Relaxed structures: amorphous Mo47B40Al13

A learned potential made each cell by melting and quenching, and DFT then relaxed it at 0 K.

A cell of the glass, with its volume free (Al13B39Mo46), relaxed in r2SCAN:
98
Lattice="10.5152 0 0 0 10.5152 0 0 0 10.5152" pbc="T T T"
Mo 9.078 0.488 0.06
Mo 9.955 8.141 0.088
B 2.808 2.067 0.204
Al 5.197 5.182 0.24
Mo 7.524 3.598 0.31
B 2.886 5.847 0.498
Mo 3.79 8.031 0.623
B 1.683 9.115 0.846
Al 10.119 3.088 0.913
Al 6.737 1.178 1.442
Mo 1.128 0.808 1.522
Mo 7.89 8.941 1.494
Mo 2.342 3.663 1.599
Mo 9.098 5.814 1.617
Mo 1.462 6.977 1.949
Mo 4.031 1.113 2.032
B 0.516 4.879 2.114
Mo 6.403 6.637 2.078
B 9.883 9.909 2.09
B 8.508 3.466 2.33
B 9.887 8.038 2.431
B 0.855 9.116 2.403
Al 5.411 9.158 2.448
Al 5.415 3.353 2.509
Al 3.911 5.745 2.498
B 7.309 4.593 2.69
Mo 8.897 1.324 2.756
B 8.358 7.417 3.121
B 2.141 1.885 3.26
Mo 2.844 9.191 3.33
B 1.682 5.071 3.43
Mo 0.249 3.166 3.578
B 7.965 5.844 3.711
B 5.023 7.297 3.778
Mo 6.152 0.77 3.921
Mo 10.322 6.278 3.984
Mo 8.786 9.41 4.04
Mo 0.694 0.252 4.093
Mo 3.234 3.637 4.217
Al 7.764 3.072 4.416
Mo 5.932 5.031 4.517
Mo 2.814 6.702 4.63
Al 3.359 0.759 5.031
B 1.652 2.157 4.97
Mo 7.194 7.452 5.151
B 6.922 9.686 5.25
B 4.926 6.773 5.445
Mo 4.737 8.962 5.469
Mo 5.404 2.453 5.667
Mo 1.124 4.498 5.781
B 0.948 6.774 5.834
Al 8.757 5.297 5.906
B 10.05 9.821 5.852
Mo 8.429 0.989 5.966
B 6.136 0.442 6.133
Al 9.691 7.694 6.139
B 9.498 3.134 6.226
B 8.395 9.257 6.21
Mo 1.748 8.765 6.491
Mo 4.02 4.974 6.627
B 3.697 7.331 6.63
Mo 0.585 1.055 6.692
B 2.254 6.348 6.832
Mo 2.698 2.721 7.001
Al 6.733 4.198 7.031
B 0.296 3.152 7.358
Al 5.767 6.847 7.418
Mo 6.747 9.405 7.581
Mo 4.722 0.793 7.779
B 9.387 2.135 7.759
B 2.542 0.639 7.851
B 4.829 3.112 7.917
Mo 0.358 6.47 8.064
Mo 9.751 9.45 8.108
B 1.174 4.273 8.249
Mo 4.045 8.888 8.24
Mo 8.205 7.057 8.337
Mo 7.089 1.851 8.421
Mo 9.065 4.297 8.439
B 1.275 10.26 8.43
B 5.209 4.796 8.564
Mo 3.481 6.464 8.858
B 3.191 1.898 8.997
B 6.845 5.174 9.034
B 7.856 10.502 8.957
Mo 0.852 2.163 9.301
Al 1.647 8.255 9.323
Mo 3.154 4.022 9.423
B 8.984 2.434 9.542
B 7.966 8.973 9.679
B 9.361 6.125 9.921
Mo 6.078 7.632 9.931
B 0.6 10.1 10.046
Mo 2.929 10.513 10.061
Mo 5.837 10.143 10.155
Mo 5.062 2.346 10.262
Mo 0.86 5.297 10.295
B 7.616 5.905 10.381

A cell of the glass, with its volume free (Al13B41Mo48), relaxed in r2SCAN:
102
Lattice="10.6367 0 0 0 10.6367 0 0 0 10.6367" pbc="T T T"
B 8.875 10.575 0.14
Mo 2.361 1.309 0.155
Mo 5.242 5.617 0.153
B 9.713 7.439 0.311
Mo 0.378 4.073 0.463
B 9.64 5.774 0.625
Al 7.778 4.671 0.651
B 1.153 10.081 0.661
Mo 10.508 1.365 0.802
Mo 4.32 7.978 0.811
Mo 3.478 3.771 0.93
B 7.196 2.56 1.05
Mo 7.121 9.407 1.234
B 8.907 2.932 1.428
B 5.782 3.753 1.479
B 6.304 7.24 1.493
B 3.324 6.159 1.595
Al 1.474 7.556 1.672
Mo 10.045 9.249 1.665
Mo 5.321 1.48 1.828
B 1.575 2.811 2.035
B 5.229 9.885 2.002
Mo 8.344 6.746 2.123
Mo 3.131 9.984 2.075
B 3.068 1.969 2.328
B 10.274 5.405 2.314
Mo 8.334 0.98 2.503
Mo 1.839 5.015 2.773
Mo 5.247 5.73 2.809
Mo 1.115 0.724 2.87
Mo 7.453 3.75 3.036
Mo 10.212 3.196 3.167
B 6.475 10.507 3.203
B 1.424 8.982 3.535
Mo 5.498 8.354 3.625
Al 8.164 8.871 3.564
B 4.76 10.522 3.589
B 3.847 1.307 3.729
B 9.318 5.202 3.837
Mo 3.043 7.331 3.805
Mo 4.43 3.519 3.853
Mo 10.622 7.178 4.01
B 8.51 2.104 4.404
Al 10.235 9.98 4.356
Al 6.273 1.84 4.48
Mo 2.028 2.574 4.53
Mo 7.449 6.394 4.549
B 6.222 4.47 4.818
B 2.746 5.073 4.764
Mo 2.764 10.318 4.825
Mo 0.49 4.571 5.424
B 6.894 8.379 5.364
Mo 7.743 10.629 5.452
Mo 10.417 1.632 5.622
B 9.421 6.009 5.592
B 1.724 6.504 5.604
Mo 8.375 3.912 5.704
Mo 4.63 5.876 5.773
B 3.517 3.921 6.008
Mo 9.135 8.312 6.001
Al 4.413 8.716 6.036
Mo 1.284 8.747 6.146
Al 3.862 1.622 6.234
B 6.674 5.243 6.289
B 1.789 0.912 6.497
B 2.34 5.179 6.632
B 9.674 10.359 6.721
Mo 5.712 3.286 6.798
B 6.63 9.123 6.844
Mo 7.543 7.056 7.249
Al 8.244 1.581 7.357
Mo 1.829 3.01 7.399
Mo 10.602 6.411 7.539
Al 5.721 0.315 7.634
Mo 2.752 7.223 7.57
Al 10.013 3.407 7.735
B 10.276 9.044 7.852
Mo 2.922 10.243 8.029
B 7.738 3.57 8.079
Mo 0.33 0.599 8.269
Al 6.072 5.508 8.338
Mo 3.707 4.578 8.357
Mo 5.262 8.289 8.452
Mo 8.121 9.774 8.48
B 9.252 7.833 8.77
Mo 4.197 2.042 9.042
Mo 8.817 5.306 9.03
B 4.055 6.763 9.336
B 0.705 2.481 9.438
B 3.078 8.278 9.486
B 2.199 3.458 9.662
Mo 0.77 8.401 9.716
Mo 6.157 3.345 9.758
Mo 8.808 2.326 9.863
B 6.318 9.284 9.902
B 0.076 6.223 9.98
Mo 7.347 7.325 10.08
Al 6.787 0.837 10.161
Mo 2.284 5.975 10.262
Al 4.506 10.363 10.255
B 8.988 8.862 10.36
B 2.535 9.622 10.452

A cell of the glass, with its volume free (Al13B39Mo46), relaxed in r2SCAN:
98
Lattice="10.5188 0 0 0 10.5188 0 0 0 10.5188" pbc="T T T"
Al 9.914 9.782 0.328
Mo 4.773 1.092 0.423
Mo 7.366 2.618 0.444
Mo 7.232 5.314 0.439
Mo 1.62 1.033 0.68
B 3.237 5.314 0.809
Mo 4.866 7.174 0.796
Mo 9.749 4.26 0.866
Mo 9.823 7.088 0.954
Al 7.321 0.052 1.079
B 5.31 9.424 1.131
Al 2.158 7.164 1.269
Mo 4.991 3.956 1.532
Al 1.786 3.896 1.931
Mo 9.536 1.294 2.107
Al 7.191 7.955 2.085
B 6.069 1.974 2.153
B 8.428 5.822 2.269
B 5.472 0.123 2.401
B 3.851 5.832 2.431
Mo 3.289 9.843 2.365
Al 0.599 9.58 2.678
Mo 7.988 3.501 2.79
Al 6.183 5.686 2.892
B 0.724 7.381 2.867
Mo 3.941 1.938 3.151
Mo 10.35 5.355 3.284
B 10.103 3.065 3.473
B 5.903 3.201 3.521
B 2.225 8.228 3.5
Mo 1.256 1.558 3.711
Mo 4.439 7.78 3.764
B 9.33 10.295 3.76
Mo 9.211 7.818 3.863
B 2.482 3.467 4.035
B 8.266 5.474 4.032
B 4.903 10.224 3.963
Mo 6.692 1.107 4.052
Mo 2.212 6.078 4.074
Mo 4.359 4.554 4.446
B 9.166 3.989 4.711
Mo 6.9 7.025 4.941
Mo 2.747 10.291 4.894
B 4.636 0.989 5.129
Mo 9.264 1.665 5.101
B 5.304 2.567 5.057
Mo 7.035 4.043 5.401
B 3.912 6.414 5.437
B 0.312 7.527 5.414
Al 7.939 9.669 5.376
Mo 0.751 3.757 5.45
Mo 0.175 9.799 5.66
Mo 3.16 2.463 5.92
B 0.904 5.965 5.881
B 4.995 7.655 5.945
B 1.145 1.382 6.05
Mo 9.26 5.884 6.047
Mo 2.586 8.025 6.08
Mo 5.48 9.794 6.187
B 9.251 8.134 6.279
Al 6.968 1.565 6.601
B 5.157 3.424 6.594
Mo 5.188 5.679 7.005
Mo 2.562 5.251 7.085
B 7.405 5.452 7.142
Mo 9.234 3.133 7.246
B 10.464 1.055 7.319
Mo 7.046 7.68 7.371
B 0.368 4.807 7.634
B 4.726 8.153 7.57
Mo 0.604 7.322 7.694
Al 3.388 10.025 7.695
B 3.832 3.653 7.818
B 9.046 7.712 7.995
Mo 9.011 9.893 7.975
Mo 4.712 1.687 8.241
Mo 1.53 2.502 8.203
Mo 6.739 3.679 8.34
B 6.665 5.907 8.775
Mo 1.045 9.956 8.755
Mo 8.98 5.69 8.876
B 5.398 7.169 8.947
Mo 3.088 7.45 8.851
Al 7.161 0.909 9.081
B 10.352 3.815 9.155
B 2.873 0.92 9.333
Mo 5.577 9.341 9.309
B 9.95 8.172 9.411
B 8.636 3.558 9.486
Mo 4.57 5.173 9.503
Mo 9.759 1.621 9.643
Mo 1.405 5.325 9.779
B 1.041 7.698 9.869
B 5.425 3.031 9.97
Al 7.703 7.963 9.96
Mo 3.155 3.103 10.231
B 0.89 3.1 10.427
Al 3.079 9.437 10.43

A cell of the glass, with its volume free (Al13B41Mo48), relaxed in r2SCAN:
102
Lattice="10.6347 0 0 0 10.6347 0 0 0 10.6347" pbc="T T T"
Mo 2.253 0.452 0.083
Mo 8.476 4.824 0.256
Mo 3.639 8.18 0.26
B 8.409 8.629 0.282
Al 8.021 1.696 0.454
Mo 0.834 4.346 0.648
Mo 3.848 5.39 0.734
Mo 5.251 1.204 0.758
Mo 10.162 9.632 1.11
B 6.233 5.46 1.15
B 4.981 9.641 1.222
B 1.585 2.253 1.404
B 1.749 9.499 1.417
Mo 1.552 7.29 1.521
B 2.717 3.59 1.798
Mo 7.18 9.869 1.833
B 3.266 1.819 1.925
Mo 8.187 7.089 1.881
Mo 4.905 3.532 2.142
Mo 5.611 7.469 2.121
Mo 9.833 2.67 2.307
B 3.562 6.882 2.315
B 10.295 7.798 2.595
B 9.576 0.522 2.695
Mo 7.359 4.204 2.724
B 1.236 3.344 2.8
Al 3.352 9.092 2.816
Mo 1.319 0.6 2.923
Mo 10.441 5.489 2.861
B 0.907 9.026 2.895
Mo 4.78 0.598 3.246
Al 7.504 1.415 3.219
Mo 2.39 5.256 3.262
Al 8.908 9.336 3.622
B 8.402 5.801 3.74
B 9.223 4.121 3.938
B 5.808 5.591 4.035
B 9.344 7.233 3.971
Mo 3.171 2.891 4.178
B 5.347 9.081 4.178
Mo 4.111 7.108 4.489
Al 5.814 2.835 4.556
B 4.362 4.828 4.571
Mo 1.006 7.526 4.602
Mo 7.075 7.541 4.592
B 0.866 9.745 4.584
Mo 0.474 3.205 4.928
B 7.291 5.103 4.912
B 0.885 5.369 5.015
Mo 9.732 0.662 5.105
Al 1.862 0.948 5.393
Mo 8.267 2.934 5.397
Mo 3.332 9.46 5.456
Mo 6.71 10.343 5.47
Mo 9.478 5.659 5.698
B 5.342 8.408 5.921
Al 4.374 1.226 6.022
B 4.439 3.828 6.019
Mo 9.193 8.394 6.021
Mo 2.798 5.457 6.118
B 2.387 7.667 6.332
Mo 5.71 5.81 6.421
B 7.58 4.582 6.696
B 0.81 4.686 6.655
B 8.248 1.32 6.91
B 9.77 2.234 6.949
B 0.59 1.444 7.016
Al 0.432 9.75 6.995
B 8.728 10.289 6.968
Mo 2.614 2.958 7.078
Mo 6.143 2.862 7.23
Mo 0.584 6.986 7.545
Al 6.877 8.178 7.456
B 2.372 8.936 7.572
B 10.151 4.856 7.709
Mo 4.909 9.898 7.71
Mo 3.961 7.443 7.869
Mo 2.331 0.509 8.009
Mo 8.495 6.116 8.227
B 6.694 4.77 8.271
Mo 4.281 4.563 8.371
Mo 7.197 0.255 8.467
Mo 8.455 3.149 8.514
Mo 0.623 3.191 8.568
Mo 9.124 8.823 8.804
Al 4.538 1.623 8.864
B 3.2 9.362 9.114
Mo 10.145 0.819 9.173
B 10.446 5.204 9.338
B 6.651 1.998 9.388
Al 2.085 6.065 9.541
Al 1.097 8.889 9.61
Mo 5.934 6.394 9.717
B 7.954 7.201 10.103
Mo 6.369 8.898 10.118
B 4.367 10.22 10.104
Al 2.984 3.097 10.22
Mo 5.921 3.698 10.287
B 8.332 10.273 10.397
B 9.766 2.905 10.464
B 0.676 2.139 10.597
Mo 10.15 6.924 10.625

A cell of the glass, with its volume free (Al13B39Mo46), relaxed in r2SCAN:
98
Lattice="10.5263 0 0 0 10.5263 0 0 0 10.5263" pbc="T T T"
B 3.3 6.779 0.073
Al 7.229 6.077 0.168
Al 1.094 3.195 0.308
B 0.573 8.928 0.409
Mo 6.46 1.1 0.489
B 3.291 3.382 0.467
B 9.922 10.178 0.603
Mo 7.584 3.475 0.824
Mo 2.678 8.801 0.818
Mo 3.355 0.966 1.074
Mo 9.056 8.101 1.176
B 5.7 4.982 1.258
B 9.653 2.929 1.364
Mo 9.845 5.314 1.416
Mo 6.43 9.09 1.363
Mo 2.568 5.278 1.534
B 2.523 2.959 1.984
Mo 4.823 3.079 2.012
Mo 4.816 7.025 1.954
Mo 8.457 0.587 2.138
Mo 0.648 1.484 2.349
B 4.307 9.458 2.359
B 6.882 2.365 2.565
B 7.28 7.626 2.615
Al 0.379 9.428 2.551
B 2.353 10.383 2.756
B 8.747 6.674 2.893
B 5.198 5.005 2.969
Al 7.333 4.988 3
Mo 5.485 0.662 3.11
Al 0.93 4.015 3.245
Mo 0.603 6.83 3.184
Mo 2.779 8.122 3.352
Mo 8.943 3.073 3.512
B 7.371 1.531 3.971
Mo 2.894 1.939 3.979
Mo 3.385 4.939 4.037
B 3.584 10.088 4.007
B 7.367 10.269 3.958
B 7.459 6.873 4.121
Mo 8.984 8.51 4.145
Mo 5.823 8.519 4.151
Mo 5.77 3.302 4.518
B 0.502 2.14 4.562
B 4.168 6.909 4.728
Mo 9.267 0.708 4.927
Al 9.637 5.616 4.884
Mo 1.265 10.35 4.899
B 2.31 6.699 5
B 4.186 0.556 5.216
B 7.812 2.519 5.378
B 7.765 4.275 5.353
Mo 6.046 5.848 5.525
B 7.467 9.49 5.472
B 7.392 7.732 5.597
Al 1.757 4.034 5.794
Mo 6.369 0.809 5.876
Mo 3.44 8.706 5.92
Mo 0.887 7.976 6.027
B 1.5 1.854 6.053
Mo 9.812 3.344 6.301
Mo 3.81 2.497 6.647
B 8.432 1.672 6.74
B 4.484 0.056 6.786
Mo 3.299 5.958 6.811
Al 8.999 8.65 6.79
B 7.312 7.059 7.147
Mo 6.094 8.901 7.177
Mo 6.771 3.167 7.271
B 4.832 4.328 7.266
Mo 2.366 0.228 7.499
Al 10.317 0.601 7.47
Al 8.368 5.347 7.53
B 4.361 7.647 7.715
Al 0.601 5.838 7.775
B 4.044 9.391 8.066
Mo 0.975 2.89 8.15
Mo 7.836 0.403 8.332
Mo 5.773 5.977 8.308
Al 2.332 7.868 8.475
Mo 5.233 0.817 8.674
Mo 10.35 8.496 8.921
Mo 7.778 8.051 9.121
Al 3.111 2.122 9.246
B 7.339 4.231 9.196
Mo 2.883 4.902 9.168
B 7.187 2.438 9.346
Mo 9.615 4.271 9.527
B 3.384 10.098 9.602
B 6.523 9.761 9.708
Mo 5.234 3.635 9.797
Mo 4.924 8.206 9.832
Mo 1.195 0.332 9.948
B 9.352 6.599 9.95
Mo 9.393 1.544 10.112
B 4.775 5.872 10.46
Mo 0.992 6.699 10.487
B 8.178 9.982 10.515

A cell of the glass, with its volume free (Al13B41Mo48), relaxed in r2SCAN:
102
Lattice="10.6068 0 0 0 10.6068 0 0 0 10.6068" pbc="T T T"
Mo 2.328 9.711 0.114
Mo 1.881 6.83 0.191
B 1.24 1.092 0.324
B 0.369 8.547 0.327
Al 9.716 2.106 0.401
Al 10.588 4.818 0.38
B 8.093 3.845 0.493
Al 2.745 4.386 0.476
Mo 8.045 6.043 0.47
B 8.842 0.111 0.667
B 7.206 10.16 0.847
Al 5.832 4.042 0.865
B 4.931 1.736 1.138
B 3.817 7.733 1.146
Mo 6.108 8.116 1.17
Mo 7.404 1.823 1.578
B 4.088 9.348 1.635
B 3.501 2.726 1.748
Mo 1.228 2.705 1.864
Mo 0.193 10.339 1.881
Mo 10.105 7.309 1.994
B 8.348 4.116 2.223
Mo 3.043 0.586 2.343
B 7.953 7.413 2.287
B 10.194 4.118 2.42
Mo 4.093 5.81 2.463
Mo 1.978 8.291 2.453
Mo 8.373 9.676 2.671
Mo 5.734 10.589 2.701
Mo 1.388 5.506 2.861
Mo 5.232 2.658 3.066
Mo 6.684 5.826 3.232
Mo 9.448 2.179 3.315
B 0.912 1.019 3.386
B 6.842 8.21 3.37
Mo 4.613 8.259 3.552
B 10.473 8.81 3.663
B 0.473 3.716 3.89
B 7.65 0.943 4.003
Mo 2.872 3.285 4.023
Mo 9.336 5.239 4.08
B 0.44 7.114 4.139
B 4.947 4.538 4.308
B 3.152 5.326 4.36
Mo 7.25 3.356 4.524
Mo 1.783 9.91 4.542
B 6.087 1.349 4.688
Mo 8.731 7.711 4.679
B 4.908 6.254 4.773
B 6.409 7.422 4.893
Mo 9.678 10.548 4.906
Mo 2.614 7.254 5.032
Mo 3.998 0.808 5.096
Mo 6.705 9.759 5.14
B 4.962 2.957 5.244
Mo 0.938 1.969 5.338
B 3.761 9.234 5.403
Mo 1.132 4.992 5.698
Al 9.318 3.581 6.115
Mo 7.223 5.813 6.27
B 9.585 5.862 6.263
Al 0.356 7.982 6.264
B 2.399 3.272 6.382
Mo 4.022 4.928 6.369
Mo 7.57 1.439 6.456
Mo 4.975 7.766 6.529
B 7.259 8.051 6.549
B 4.902 10.049 6.523
B 3.963 2.591 6.632
B 0.681 10.403 6.633
Al 6.219 3.58 6.971
B 0.727 3.325 7.221
Mo 2.646 9.345 7.299
Mo 8.842 9.539 7.349
B 6.537 9.977 7.439
Al 9.985 1.454 7.507
Mo 2.175 1.385 7.653
B 2.084 4.375 7.73
Mo 2.543 6.626 7.915
Mo 5.045 1.229 7.985
Mo 8.859 7.069 8.021
B 4.886 6.315 8.231
B 4.951 9.598 8.222
Mo 0.282 5.504 8.327
B 6.799 2.438 8.603
Mo 8.744 3.547 8.829
Al 4.103 3.93 8.847
Mo 6.498 8.01 8.84
Al 0.626 8.252 8.796
Al 6.791 5.315 8.922
B 3.506 10.521 8.978
Mo 7.61 0.501 9.383
Mo 1.026 2.892 9.426
Al 3.942 8.19 9.439
Mo 10.449 10.582 9.615
B 5.719 1.953 10.053
B 7.308 2.664 10.191
Mo 3.275 1.793 10.264
B 10.156 6.894 10.31
Mo 4.756 6.06 10.406
Al 8.642 8.641 10.431
Mo 5.209 10.41 10.516
